Relaxed point defects in NdKTe2 (R-3m)

Each is one defect in a periodic cell, named by the atoms that it adds and removes. Nearby atoms may have rearranged, and its site needn't be the most stable one. Unless it was free, the lattice is the bulk crystal's, which may come from another functional.

One Te vacancy (K12Nd12Te23, charge +2), relaxed in r2SCAN:
47
Lattice="-9.228 2.6639 -8.1906 -2.307 -9.3237 -8.1906 -11.535 1.332 8.1906" pbc="T T T"
K -11.535 -3.867 -12.386
Te -13.83 -2.733 -9.966
Te -6.972 -6.642 -9.928
Te -9.24 -2.715 -9.929
Nd -18.525 -5.326 -8.236
Nd -11.535 -1.332 -8.185
Nd -9.25 2.653 -8.181
Nd -14.101 -5.181 -7.995
Nd -8.958 -5.171 -7.982
Te -9.293 -7.958 -6.515
Te -11.537 -4.069 -6.518
Te -13.883 -0.025 -6.463
Te -4.616 -7.981 -6.416
Te -20.776 -4 -6.416
Te -16.275 -3.931 -6.351
Te -9.222 -0.008 -6.417
Te -6.783 -3.915 -6.347
K -11.638 1.275 -4.202
K -6.811 1.271 -4.199
K -16.151 -6.688 -4.092
K -11.543 -6.66 -4.126
K -6.943 -6.668 -4.115
K -13.81 -2.655 -4.093
K -9.247 -2.678 -4.115
K -4.551 -2.627 -4.053
K -16.129 1.358 -4.096
K -18.501 -2.684 -4.003
Te -13.851 -5.348 -1.802
Te -9.245 -5.335 -1.804
Te -16.131 -1.32 -1.793
Te -11.462 -1.306 -1.775
Te -6.976 -1.285 -1.777
Te -2.311 -1.332 -1.754
Te -18.48 2.672 -1.803
Te -13.787 2.717 -1.773
Nd -6.926 -3.997 -0.076
Nd -13.819 0.014 -0.054
Nd -11.568 -4.053 -0.046
Nd -16.08 -3.987 -0.036
Nd -4.616 0.002 0.006
Nd -18.416 0.057 -0.037
Nd -9.23 -0.299 0.195
Te -13.814 -2.628 1.724
Te -16.107 1.337 1.722
Te -11.466 1.369 1.659
Te -9.234 -2.804 1.837
K -11.559 -1.314 4.1

One Nd vacancy (K12Nd11Te24, charge -3), relaxed in r2SCAN:
47
Lattice="-9.228 2.6639 -8.1906 -2.307 -9.3237 -8.1906 -11.535 1.332 8.1906" pbc="T T T"
K -11.528 -4.039 -12.367
Te -11.519 -6.652 -9.971
Te -6.933 -6.657 -9.983
Te -13.851 -2.692 -9.959
Te -9.229 -2.679 -9.985
Nd -18.563 -5.339 -8.187
Nd -13.842 -5.319 -8.194
Nd -9.215 -5.323 -8.181
Nd -11.467 -1.241 -8.201
Te -6.917 -3.994 -6.471
Te -9.26 -7.986 -6.436
Te -4.739 -7.93 -6.363
Te -16.112 -4 -6.431
Te -11.542 -4.028 -6.436
Te -9.235 -0.14 -6.364
Te -13.841 -0.002 -6.424
Te -20.599 -3.904 -6.346
K -11.477 1.363 -4.175
K -6.952 1.353 -4.173
K -6.966 -6.644 -4.104
K -9.239 -2.71 -4.101
K -4.684 -2.703 -4.121
K -18.379 -2.623 -4.077
K -13.823 -2.615 -4.095
K -16.092 1.32 -4.095
K -16.109 -6.681 -4.023
K -11.583 -6.687 -4.022
Te -2.463 -1.423 -1.853
Te -9.219 -5.324 -1.771
Te -13.828 -5.186 -1.835
Te -11.519 -1.297 -1.763
Te -6.951 -1.327 -1.768
Te -18.321 2.604 -1.839
Te -13.801 2.662 -1.763
Te -16.147 -1.333 -1.726
Nd -16.087 -4.092 -0.003
Nd -11.598 -4.085 0.003
Nd -6.915 -3.994 -0.003
Nd -13.847 -0.003 -0.017
Nd -9.219 -0.007 -0.005
Nd -4.499 0.009 -0.01
Nd -18.508 0.1 -0.003
Te -13.832 -2.645 1.787
Te -9.21 -2.634 1.76
Te -16.128 1.332 1.787
Te -11.54 1.327 1.771
K -11.53 -1.286 4.168

One Nd vacancy (K12Nd11Te24, charge -2, atomic moments summing to 0.6 μB), relaxed in r2SCAN:
47
Lattice="-9.228 2.6639 -8.1906 -2.307 -9.3237 -8.1906 -11.535 1.332 8.1906" pbc="T T T"
K -11.52 -4.035 -12.357
Te -11.531 -6.661 -9.972
Te -6.929 -6.652 -9.984
Te -13.86 -2.698 -9.97
Te -9.223 -2.678 -9.985
Nd -11.503 -1.259 -8.251
Nd -13.841 -5.32 -8.194
Nd -9.226 -5.327 -8.197
Nd -18.528 -5.315 -8.14
Te -6.932 -4.002 -6.453
Te -9.24 -7.984 -6.438
Te -4.735 -7.926 -6.387
Te -16.103 -3.997 -6.419
Te -11.533 -4.012 -6.436
Te -20.618 -3.914 -6.351
Te -9.228 -0.141 -6.391
Te -13.837 0.002 -6.443
K -11.486 1.354 -4.174
K -6.942 1.36 -4.165
K -6.978 -6.649 -4.088
K -9.246 -2.719 -4.087
K -4.674 -2.698 -4.122
K -18.386 -2.626 -4.077
K -13.815 -2.605 -4.112
K -16.082 1.326 -4.113
K -16.118 -6.686 -4.032
K -11.575 -6.683 -4.022
Te -9.225 -5.326 -1.757
Te -13.832 -5.186 -1.805
Te -2.442 -1.411 -1.847
Te -11.528 -1.313 -1.763
Te -6.959 -1.329 -1.779
Te -18.325 2.598 -1.811
Te -13.82 2.66 -1.763
Te -16.129 -1.322 -1.745
Nd -4.532 -0.01 -0.059
Nd -16.108 -4.061 -0.002
Nd -6.917 -3.995 -0.004
Nd -13.836 0.002 -0.001
Nd -9.22 -0.007 -0.003
Nd -18.489 0.067 -0.005
Nd -11.558 -4.066 0.053
Te -13.839 -2.649 1.787
Te -9.201 -2.628 1.772
Te -16.133 1.327 1.786
Te -11.531 1.333 1.775
K -11.54 -1.292 4.16

One interstitial Te atom (K12Nd12Te25, charge -2), loosely relaxed in r2SCAN:
49
Lattice="-9.228 2.6639 -8.1906 -2.307 -9.3237 -8.1906 -11.535 1.332 8.1906" pbc="T T T"
K -11.496 -4.028 -12.313
Te -11.698 -6.753 -10.046
Te -6.893 -6.668 -9.996
Te -9.222 -2.634 -9.998
Te -13.792 -2.775 -9.892
Nd -18.441 -5.247 -8.463
Nd -9.341 -5.392 -8.432
Nd -13.902 -5.404 -8.172
Nd -16.15 -1.333 -8.185
Nd -4.618 -5.193 -8.051
Nd -11.472 -1.37 -8.149
Nd -6.805 -1.404 -8.051
Te -9.29 -8.024 -6.466
Te -7.441 -4.296 -6.479
Te -20.693 -3.957 -6.536
Te -16.157 -3.961 -6.486
Te -11.596 -4.037 -6.465
Te -13.821 0.013 -6.461
Te -4.571 -7.973 -6.42
Te -9.188 0.029 -6.42
Te -4.631 -2.674 -6.331
K -18.471 -2.673 -4.166
K -11.579 1.304 -4.162
K -11.529 -6.655 -4.137
K -6.857 -6.731 -4.141
K -16.144 -6.636 -4.085
K -13.862 -2.669 -4.15
K -9.257 -2.574 -4.14
K -16.165 1.318 -4.145
K -6.929 1.386 -4.122
K -4.587 -2.65 -3.302
Te -9.062 -5.233 -1.961
Te -16.165 -1.342 -1.94
Te -13.875 -5.328 -1.838
Te -11.588 -1.292 -1.837
Te -18.474 2.638 -1.833
Te -13.832 2.599 -1.838
Te -2.21 -1.275 -1.652
Te -6.991 -1.234 -1.704
Nd -11.457 -4.026 -0.271
Nd -13.736 -7.929 -0.003
Nd -9.322 -0.014 0.017
Nd -4.615 0.073 0.038
Nd -13.976 -0.078 0.129
Te -13.342 -2.931 1.715
Te -9.199 -2.689 1.705
Te -16.132 1.898 1.715
Te -11.58 1.304 1.817
K -11.512 -1.333 4.107

One interstitial Te atom (K12Nd12Te25, charge -1, atomic moments summing to 0.6 μB), loosely relaxed in r2SCAN:
49
Lattice="-9.228 2.6639 -8.1906 -2.307 -9.3237 -8.1906 -11.535 1.332 8.1906" pbc="T T T"
K -11.51 -4.125 -12.205
Te -11.638 -6.721 -9.925
Te -6.894 -6.634 -9.932
Te -13.808 -2.789 -9.852
Te -9.191 -2.654 -9.931
Nd -18.484 -5.234 -8.477
Nd -9.265 -5.349 -8.266
Nd -11.474 -1.357 -8.156
Nd -13.883 -5.371 -8.113
Nd -16.158 -1.337 -8.136
Te -20.755 -3.992 -6.559
Te -4.573 -7.966 -6.45
Te -16.213 -4.003 -6.474
Te -9.185 0.021 -6.45
Te -9.268 -8 -6.417
Te -7.169 -4.142 -6.419
Te -11.564 -4.027 -6.415
Te -13.826 0.007 -6.437
K -6.854 -6.705 -4.171
K -18.525 -2.704 -4.157
K -13.88 -2.693 -4.175
K -9.228 -2.591 -4.171
K -16.195 1.318 -4.177
K -11.515 1.34 -4.177
K -16.224 -6.693 -4.094
K -11.567 -6.675 -4.128
K -7.026 1.419 -4.008
K -4.858 -2.806 -3.431
Te -9.085 -5.246 -1.961
Te -16.16 -1.338 -1.978
Te -13.904 -5.333 -1.868
Te -11.501 -1.325 -1.892
Te -18.494 2.613 -1.867
Te -13.821 2.687 -1.892
Te -2.327 -1.346 -1.729
Te -7.013 -1.242 -1.658
Nd -11.467 -4.069 -0.284
Nd -13.778 0.033 -0.23
Nd -13.808 -7.972 -0.056
Nd -4.602 0.062 0.033
Nd -16.092 -3.824 0.114
Nd -18.278 -0.035 0.116
Nd -9.285 -0.015 0.079
Te -9.266 -2.717 1.719
Te -13.423 -3.135 1.762
Te -15.639 -1.027 1.822
Te -11.637 1.273 1.784
Te -16.358 1.941 1.769
K -11.602 -1.38 4.099

One interstitial K atom (K13Nd12Te24, charge +1), relaxed in r2SCAN:
49
Lattice="-9.228 2.6639 -8.1906 -2.307 -9.3237 -8.1906 -11.535 1.332 8.1906" pbc="T T T"
Nd -11.496 -6.638 -16.327
K -11.528 -4 -12.304
Te -11.553 -6.668 -9.99
Te -13.808 -2.679 -9.964
Te -6.96 -6.667 -9.947
Te -9.252 -2.695 -9.946
Nd -9.28 -5.358 -8.2
Nd -18.437 -5.283 -8.227
Nd -13.836 -5.323 -8.222
Nd -4.637 -5.346 -8.206
Nd -6.946 -1.345 -8.204
Nd -11.527 -1.366 -8.132
Te -6.974 -4.03 -6.477
Te -16.132 -3.944 -6.477
Te -9.271 -7.995 -6.406
Te -4.61 -7.969 -6.412
Te -20.722 -3.975 -6.424
Te -11.559 -4.029 -6.405
Te -13.844 -0.002 -6.417
Te -9.202 -0.009 -6.411
K -11.545 -6.666 -4.089
K -6.936 -6.688 -4.123
K -18.476 -2.673 -4.119
K -9.257 -2.668 -4.124
K -13.821 -2.639 -4.114
K -16.12 1.335 -4.119
K -11.521 1.343 -4.132
K -6.92 1.341 -4.109
K -16.145 -6.208 -4.029
K -5.013 -2.892 -4.044
Te -13.815 -5.321 -1.751
Te -9.2 -5.313 -1.812
Te -16.191 -1.357 -1.825
Te -11.51 -1.34 -1.817
Te -6.92 -1.294 -1.773
Te -13.84 2.688 -1.816
Te -18.435 2.684 -1.749
Te -2.303 -1.326 -1.571
Nd -13.852 -0.006 -0.214
Nd -11.488 -4.003 -0.039
Nd -6.889 -3.976 -0.04
Nd -9.221 0.003 -0.031
Nd -4.643 0.023 0.059
Te -13.831 -2.69 1.696
Te -9.179 -2.678 1.711
Te -11.528 1.336 1.71
Te -16.165 1.354 1.699
K -13.851 -0.009 3.485
K -11.139 -1.553 4.164

One interstitial Nd atom (K12Nd13Te24, charge +3), loosely relaxed in r2SCAN:
49
Lattice="-9.228 2.6639 -8.1906 -2.307 -9.3237 -8.1906 -11.535 1.332 8.1906" pbc="T T T"
K -11.543 -4.046 -12.282
Te -13.819 -2.711 -9.957
Te -11.602 -6.699 -9.931
Te -6.995 -6.649 -9.937
Te -9.256 -2.733 -9.939
Nd -9.323 -5.383 -8.173
Nd -4.71 -5.372 -8.208
Nd -13.845 -5.273 -8.209
Nd -18.412 -5.209 -8.219
Nd -11.528 -1.402 -8.162
Nd -7.007 -1.393 -8.208
Te -4.598 -8.004 -6.479
Te -7 -4.041 -6.476
Te -16.129 -3.925 -6.454
Te -13.78 0.036 -6.47
Te -9.232 0.017 -6.48
Te -9.265 -8.018 -6.4
Te -20.741 -3.987 -6.428
Te -11.575 -4.019 -6.4
K -6.926 -6.708 -4.148
K -18.503 -2.689 -4.129
K -13.809 -2.601 -4.131
K -9.273 -2.647 -4.15
K -16.081 1.328 -4.131
K -6.967 1.348 -4.091
K -11.5 1.354 -4.147
K -11.53 -6.659 -4.043
K -5.156 -2.975 -3.971
K -16.113 -6.048 -3.921
Te -2.295 -1.324 -1.86
Te -9.167 -5.293 -1.804
Te -16.23 -1.378 -1.825
Te -11.485 -1.355 -1.798
Te -6.952 -1.286 -1.765
Te -13.839 2.718 -1.798
Te -13.788 -5.241 -1.69
Te -18.356 2.669 -1.689
Nd -13.867 -0.016 -0.406
Nd -13.758 -7.943 0.001
Nd -11.411 -4.019 -0.029
Nd -6.856 -3.959 -0.009
Nd -9.181 -0.031 -0.018
Nd -4.669 0.04 0.029
Te -9.157 -2.683 1.734
Te -13.839 -2.626 1.805
Te -16.116 1.315 1.803
Te -11.598 1.294 1.82
Nd -13.863 -0.01 3.272
K -10.989 -1.604 4.267

One interstitial Nd atom (K12Nd13Te24, charge +2, atomic moments summing to 0.5 μB), relaxed in r2SCAN:
49
Lattice="-9.228 2.6639 -8.1906 -2.307 -9.3237 -8.1906 -11.535 1.332 8.1906" pbc="T T T"
K -11.537 -4.057 -12.281
Te -13.823 -2.71 -9.958
Te -11.594 -6.692 -9.937
Te -6.987 -6.642 -9.934
Te -9.246 -2.731 -9.935
Nd -9.318 -5.381 -8.17
Nd -4.686 -5.351 -8.201
Nd -13.86 -5.295 -8.214
Nd -18.403 -5.245 -8.216
Nd -11.523 -1.379 -8.181
Nd -6.977 -1.382 -8.202
Te -4.603 -8.008 -6.471
Te -6.997 -4.039 -6.463
Te -16.125 -3.926 -6.451
Te -13.795 0.024 -6.47
Te -9.236 0.017 -6.472
Te -9.254 -8.029 -6.412
Te -20.744 -3.986 -6.442
Te -11.578 -4.007 -6.412
K -6.929 -6.713 -4.139
K -18.496 -2.684 -4.126
K -13.811 -2.584 -4.107
K -9.279 -2.647 -4.142
K -16.062 1.314 -4.104
K -11.53 1.337 -4.127
K -6.975 1.364 -4.09
K -11.509 -6.648 -4.042
K -5.131 -2.964 -3.974
K -16.117 -6.071 -3.931
Te -2.307 -1.331 -1.896
Te -9.173 -5.297 -1.793
Te -16.234 -1.382 -1.814
Te -11.484 -1.35 -1.808
Te -6.953 -1.29 -1.769
Te -13.833 2.721 -1.807
Te -13.792 -5.255 -1.702
Te -18.37 2.673 -1.704
Nd -13.867 -0.012 -0.297
Nd -13.779 -7.955 -0.009
Nd -11.435 -3.991 -0.026
Nd -6.869 -3.966 -0.019
Nd -9.208 -0.032 -0.024
Nd -4.648 0.031 0.009
Te -9.154 -2.679 1.741
Te -13.829 -2.664 1.805
Te -16.145 1.342 1.806
Te -11.557 1.318 1.828
Nd -13.862 -0.01 3.187
K -11.012 -1.598 4.26

Te in place of one K atom (K11Nd12Te25, charge +1), relaxed in r2SCAN:
48
Lattice="-9.228 2.6639 -8.1906 -2.307 -9.3237 -8.1906 -11.535 1.332 8.1906" pbc="T T T"
K -11.54 -4.006 -12.279
Te -6.829 -6.699 -10.013
Te -11.544 -6.656 -9.918
Te -13.836 -2.705 -9.932
Te -9.29 -2.713 -9.88
Nd -9.095 -5.459 -8.273
Nd -11.584 -1.213 -8.256
Nd -18.502 -5.318 -8.212
Nd -4.604 -5.335 -8.165
Nd -16.164 -1.367 -8.194
Nd -6.976 -1.334 -8.153
Nd -13.904 -5.304 -8.146
Te -9.197 -8.021 -6.465
Te -4.583 -7.987 -6.424
Te -11.398 -4.067 -6.421
Te -20.768 -3.991 -6.404
Te -16.194 -3.991 -6.408
Te -6.902 -4.042 -6.43
Te -13.835 -0.006 -6.401
Te -9.286 -0.037 -6.387
Te -12.706 -6.008 -4.762
K -16.174 -6.675 -4.147
K -6.987 -6.682 -4.086
K -4.577 -2.725 -4.136
K -18.498 -2.645 -4.095
K -13.884 -2.609 -4.073
K -6.937 1.326 -4.107
K -16.184 1.412 -4.084
K -11.537 1.355 -4.063
K -9.198 -2.705 -4.037
Te -9.236 -5.336 -1.763
Te -6.809 -1.386 -1.823
Te -16.201 -1.331 -1.779
Te -2.274 -1.331 -1.803
Te -13.784 -5.344 -1.747
Te -11.535 -1.29 -1.716
Te -18.47 2.642 -1.738
Te -13.831 2.66 -1.722
Nd -9.046 -0.073 -0.117
Nd -13.982 -0.039 -0.065
Nd -11.457 -3.988 0.013
Nd -4.566 -0.01 0.023
Nd -20.714 3.964 0.02
Te -13.806 -2.647 1.744
Te -9.187 -2.656 1.773
Te -11.367 1.204 1.766
Te -16.158 1.314 1.78
K -11.466 -1.4 4.146

Te in place of one K atom (K11Nd12Te25, charge +3), relaxed in r2SCAN:
48
Lattice="-9.228 2.6639 -8.1906 -2.307 -9.3237 -8.1906 -11.535 1.332 8.1906" pbc="T T T"
K -11.509 -4.034 -12.288
Te -11.541 -6.669 -9.888
Te -6.979 -6.678 -9.898
Te -13.774 -2.673 -9.882
Te -9.272 -2.712 -9.895
Nd -18.438 -5.326 -8.254
Nd -4.702 -5.305 -8.19
Nd -6.945 -1.412 -8.194
Nd -16.023 -1.261 -8.153
Nd -11.495 -1.264 -8.187
Nd -9.281 -5.366 -8.14
Nd -13.859 -5.339 -8.137
Te -4.547 -7.967 -6.491
Te -20.749 -3.989 -6.507
Te -16.209 -3.953 -6.486
Te -9.172 0.04 -6.491
Te -6.913 -3.989 -6.437
Te -13.8 0.019 -6.403
Te -9.414 -7.892 -6.112
Te -11.541 -4.216 -6.107
Te -11.529 -6.662 -4.08
K -6.794 -6.686 -4.069
K -16.275 -6.643 -4.134
K -18.499 -2.688 -4.117
K -4.611 -2.665 -4.094
K -13.884 -2.6 -4.101
K -9.183 -2.545 -4.07
K -16.107 1.269 -4.097
K -11.478 1.364 -4.08
K -6.939 1.367 -4.099
Te -9.439 -5.454 -2.126
Te -13.643 -5.442 -2.104
Te -18.452 2.883 -2.099
Te -16.165 -1.339 -1.777
Te -2.319 -1.341 -1.752
Te -11.542 -1.258 -1.719
Te -6.891 -1.274 -1.693
Te -13.783 2.621 -1.72
Nd -13.791 -7.971 -0.052
Nd -11.517 -3.981 -0.063
Nd -13.927 -0.047 -0.01
Nd -4.535 -0.005 0.002
Nd -9.237 -0.016 0.056
Te -13.86 -2.732 1.684
Te -9.218 -2.743 1.704
Te -16.216 1.348 1.686
Te -11.362 1.429 2.071
K -11.58 -1.452 4.06

Te in place of one K atom (K11Nd12Te25, charge -1), loosely relaxed in r2SCAN:
48
Lattice="-9.228 2.6639 -8.1906 -2.307 -9.3237 -8.1906 -11.535 1.332 8.1906" pbc="T T T"
K -11.533 -3.987 -12.274
Te -9.224 -2.622 -10.009
Te -11.528 -6.611 -9.91
Te -6.938 -6.618 -9.931
Te -13.815 -2.784 -9.867
Nd -18.437 -5.312 -8.202
Nd -9.222 -5.29 -8.18
Nd -4.61 -5.322 -8.171
Nd -16.099 -1.387 -8.188
Nd -11.542 -1.297 -8.23
Nd -6.969 -1.315 -8.19
Nd -13.744 -5.412 -7.775
Te -9.193 -7.99 -6.49
Te -4.583 -7.982 -6.417
Te -20.752 -3.983 -6.415
Te -16.207 -3.962 -6.355
Te -6.89 -3.984 -6.404
Te -11.36 -3.818 -6.446
Te -13.815 0.017 -6.4
Te -9.227 0.037 -6.414
Te -13.265 -6.742 -4.618
K -6.971 -6.674 -4.07
K -13.776 -2.76 -4.114
K -4.523 -2.778 -4.098
K -9.186 -2.7 -4.074
K -18.505 -2.618 -4.122
K -16.131 1.446 -4.091
K -11.522 1.364 -4.059
K -6.942 1.36 -4.106
K -16.465 -6.631 -4.042
Te -16.221 -1.363 -1.853
Te -6.753 -1.405 -1.875
Te -11.5 -1.314 -1.778
Te -2.265 -1.297 -1.802
Te -9.205 -5.322 -1.743
Te -13.805 -5.24 -1.674
Te -18.404 2.666 -1.719
Te -13.774 2.7 -1.679
Nd -8.971 -0.061 -0.18
Nd -14.001 -0.06 -0.147
Nd -13.791 -7.979 -0.043
Nd -11.458 -3.966 0.014
Nd -4.549 0.01 0.012
Te -11.458 0.913 1.399
Te -13.818 -2.648 1.753
Te -9.141 -2.628 1.755
Te -16.153 1.285 1.753
K -11.439 -1.182 4.107

Te in place of one K atom (K11Nd12Te25, charge -3), loosely relaxed in r2SCAN:
48
Lattice="-9.228 2.6639 -8.1906 -2.307 -9.3237 -8.1906 -11.535 1.332 8.1906" pbc="T T T"
K -11.52 -3.989 -12.335
Te -11.482 -6.631 -10.012
Te -6.904 -6.632 -9.98
Te -13.842 -2.666 -10.006
Te -9.197 -2.666 -9.975
Nd -18.399 -5.367 -8.158
Nd -13.81 -5.337 -8.218
Nd -9.21 -5.319 -8.186
Nd -11.504 -1.329 -8.209
Nd -4.629 -5.295 -8.081
Nd -6.903 -1.372 -8.069
Te -9.208 -7.983 -6.479
Te -4.545 -8.034 -6.513
Te -20.76 -3.992 -6.491
Te -11.515 -3.991 -6.473
Te -9.229 0.075 -6.504
Te -16.073 -3.978 -6.41
Te -13.819 0.015 -6.441
Te -6.927 -4.013 -6.306
K -11.486 1.361 -4.152
K -6.994 -6.691 -4.097
K -16.011 -6.624 -4.076
K -18.443 -2.654 -4.124
K -9.282 -2.712 -4.102
K -4.612 -2.671 -4.083
K -13.785 -2.632 -4.149
K -6.899 1.341 -4.147
K -16.101 1.375 -4.149
Te -12.749 -7.378 -3.365
Te -16.188 -1.351 -1.799
Te -2.376 -1.376 -1.801
Te -11.502 -1.305 -1.827
Te -6.921 -1.334 -1.815
Te -13.801 2.676 -1.821
Te -9.226 -5.327 -1.699
Te -13.904 -4.852 -1.638
Te -18.075 2.356 -1.623
Nd -13.664 -7.893 -0.476
Nd -13.88 -0.027 -0.062
Nd -6.929 -4.002 -0.033
Nd -11.536 -3.926 0.028
Nd -9.22 0.031 -0.029
Nd -4.593 0.025 -0.025
Te -11.577 1.307 1.499
Te -9.174 -2.61 1.779
Te -13.812 -2.587 1.887
Te -16.062 1.313 1.89
K -11.436 -1.239 4.114

Te in place of one K atom (K11Nd12Te25, charge +2, atomic moments summing to 0.6 μB), loosely relaxed in r2SCAN:
48
Lattice="-9.228 2.6639 -8.1906 -2.307 -9.3237 -8.1906 -11.535 1.332 8.1906" pbc="T T T"
K -11.515 -4.016 -12.291
Te -9.239 -2.657 -9.962
Te -13.838 -2.627 -9.955
Te -11.541 -6.658 -9.929
Te -6.969 -6.663 -9.914
Nd -18.455 -5.406 -8.192
Nd -13.849 -5.278 -8.195
Nd -9.279 -5.284 -8.19
Nd -4.697 -5.302 -8.174
Nd -6.928 -1.362 -8.186
Nd -11.503 -1.313 -8.208
Nd -16.029 -1.239 -8.145
Te -4.558 -7.984 -6.476
Te -20.747 -3.997 -6.462
Te -16.201 -3.941 -6.498
Te -6.908 -4.021 -6.427
Te -11.547 -3.948 -6.398
Te -13.829 0.047 -6.412
Te -9.208 -0.016 -6.428
Te -9.46 -7.815 -6.134
K -6.829 -6.705 -4.087
K -16.229 -6.619 -4.121
Te -11.528 -6.643 -4.077
K -18.468 -2.661 -4.114
K -13.837 -2.654 -4.111
K -4.609 -2.667 -4.097
K -9.215 -2.638 -4.078
K -16.156 1.319 -4.08
K -11.502 1.335 -4.073
K -6.936 1.349 -4.095
Te -9.477 -5.555 -2.106
Te -13.632 -5.504 -2.05
Te -16.112 -1.354 -1.758
Te -2.315 -1.313 -1.767
Te -18.453 2.605 -1.799
Te -11.53 -1.3 -1.721
Te -6.915 -1.268 -1.702
Te -13.798 2.617 -1.721
Nd -11.53 -4.02 -0.054
Nd -13.871 -0.043 0.01
Nd -9.252 0.026 0.047
Nd -4.515 -0.006 -0.029
Nd -20.711 3.943 0.001
Te -13.835 -2.731 1.708
Te -9.227 -2.716 1.692
Te -16.153 1.296 1.767
Te -11.384 1.488 1.998
K -11.541 -1.357 4.063

Te in place of one Nd atom (K12Nd11Te25, charge -1), relaxed in r2SCAN:
48
Lattice="-9.228 2.6639 -8.1906 -2.307 -9.3237 -8.1906 -11.535 1.332 8.1906" pbc="T T T"
K -11.535 -3.981 -12.313
Te -11.535 -6.653 -9.972
Te -6.953 -6.659 -10.022
Te -13.823 -2.675 -9.94
Te -9.224 -2.702 -9.946
Nd -18.488 -5.363 -8.15
Nd -9.223 -5.359 -8.183
Nd -13.854 -5.344 -8.195
Nd -11.462 -1.398 -8.069
Nd -6.983 -1.401 -8.032
Te -4.494 -7.965 -6.59
Te -20.877 -3.991 -6.543
Te -13.861 0.068 -6.469
Te -9.201 -7.998 -6.404
Te -11.571 -4.125 -6.401
Te -6.857 -4.128 -6.405
Te -16.157 -3.998 -6.416
Te -9.252 -0.501 -6.147
K -13.828 -2.405 -4.219
K -7.015 1.312 -4.181
K -11.456 1.371 -4.216
K -6.868 -6.71 -4.088
K -18.484 -2.669 -4.126
K -4.586 -2.663 -4.065
K -16.203 1.373 -4.108
K -11.62 -6.699 -3.981
K -16.058 -6.645 -4.01
K -9.244 -2.927 -3.975
Te -13.827 -4.83 -2.044
Te -6.912 -1.335 -1.777
Te -16.219 -1.204 -1.784
Te -11.501 -1.208 -1.792
Te -13.868 2.66 -1.789
Te -9.212 -5.403 -1.727
Te -2.189 -1.346 -1.648
Te -18.569 2.618 -1.602
Nd -16.092 -3.935 -0.153
Nd -11.612 -3.937 -0.124
Nd -6.922 -3.998 -0.003
Nd -13.85 0.022 -0.008
Nd -9.216 0.008 0.003
Nd -4.578 0.03 -0.044
Te -20.755 3.992 -0.007
Te -9.251 -2.664 1.746
Te -13.848 -2.633 1.755
Te -16.12 1.328 1.829
Te -11.536 1.317 1.779
K -11.537 -1.354 4.119

Te in place of one Nd atom (K12Nd11Te25, charge -3), relaxed in r2SCAN:
48
Lattice="-9.228 2.6639 -8.1906 -2.307 -9.3237 -8.1906 -11.535 1.332 8.1906" pbc="T T T"
K -11.511 -4.007 -12.346
Te -11.52 -6.649 -9.981
Te -6.889 -6.637 -9.957
Te -13.873 -2.669 -9.97
Te -9.229 -2.674 -10.013
Nd -18.523 -5.328 -8.151
Nd -13.821 -5.299 -8.198
Nd -9.217 -5.327 -8.216
Nd -11.494 -1.277 -8.222
Te -10.104 1.345 -8.24
Te -9.206 -7.987 -6.466
Te -6.993 -3.961 -6.53
Te -16.083 -3.961 -6.429
Te -11.517 -4.012 -6.429
Te -13.831 -0.007 -6.407
Te -20.602 -3.919 -6.321
Te -4.799 -7.739 -6.235
Te -9.062 -0.315 -6.026
K -4.876 -2.815 -4.262
K -11.455 1.406 -4.188
K -7.056 -6.606 -4.051
K -16.096 -6.53 -4.107
K -18.364 -2.606 -4.072
K -13.802 -2.61 -4.07
K -16.041 1.332 -4.128
K -6.826 1.386 -4.075
K -11.564 -6.653 -4.031
K -9.267 -2.843 -3.956
Te -2.771 -1.339 -2.278
Te -18.193 2.655 -1.901
Te -13.833 -5.188 -1.801
Te -13.779 2.68 -1.753
Te -9.227 -5.33 -1.706
Te -16.143 -1.281 -1.717
Te -11.516 -1.296 -1.741
Te -6.918 -1.312 -1.722
Nd -18.537 0.163 -0.066
Nd -11.608 -4.083 0.045
Nd -16.101 -4.025 0.007
Nd -6.916 -3.958 0.019
Nd -13.824 0.03 0.006
Nd -9.2 0.004 0.003
Nd -4.364 0.008 0.042
Te -13.827 -2.611 1.805
Te -9.215 -2.615 1.784
Te -16.136 1.332 1.772
Te -11.517 1.359 1.783
K -11.514 -1.231 4.199

Te in place of one Nd atom (K12Nd11Te25, charge -2, atomic moments summing to 0.6 μB), relaxed in r2SCAN:
48
Lattice="-9.228 2.6639 -8.1906 -2.307 -9.3237 -8.1906 -11.535 1.332 8.1906" pbc="T T T"
K -11.494 -3.989 -12.336
Te -11.518 -6.638 -9.991
Te -6.909 -6.639 -9.972
Te -13.831 -2.638 -9.959
Te -9.227 -2.613 -9.975
Nd -13.824 -5.286 -8.207
Nd -9.221 -5.305 -8.226
Nd -11.498 -1.217 -8.175
Nd -18.548 -5.339 -8.148
Te -10.229 1.62 -7.988
Te -9.226 -7.96 -6.454
Te -6.949 -4.013 -6.484
Te -16.099 -3.969 -6.441
Te -11.518 -3.987 -6.447
Te -13.873 0 -6.396
Te -4.78 -7.811 -6.307
Te -20.63 -3.93 -6.33
Te -9.041 -0.334 -6.141
K -4.815 -2.777 -4.234
K -16.094 -6.535 -4.112
K -18.388 -2.6 -4.095
K -13.788 -2.645 -4.092
K -16.102 1.371 -4.105
K -11.482 1.355 -4.145
K -6.847 1.385 -4.104
K -11.566 -6.673 -4.019
K -7.013 -6.632 -4.028
K -9.268 -2.841 -3.975
Te -2.658 -1.348 -2.182
Te -13.829 -5.226 -1.796
Te -16.082 -1.297 -1.783
Te -11.504 -1.308 -1.751
Te -6.928 -1.319 -1.758
Te -18.321 2.612 -1.808
Te -13.794 2.679 -1.752
Te -9.229 -5.347 -1.721
Nd -16.077 -3.999 -0.066
Nd -18.393 0.053 -0.081
Nd -11.598 -4.09 0.037
Nd -6.927 -3.98 0.009
Nd -13.786 0.031 0.005
Nd -9.206 0.009 -0.01
Nd -4.513 0 0.023
Te -13.836 -2.624 1.784
Te -9.213 -2.617 1.76
Te -16.1 1.316 1.782
Te -11.504 1.37 1.773
K -11.491 -1.273 4.123
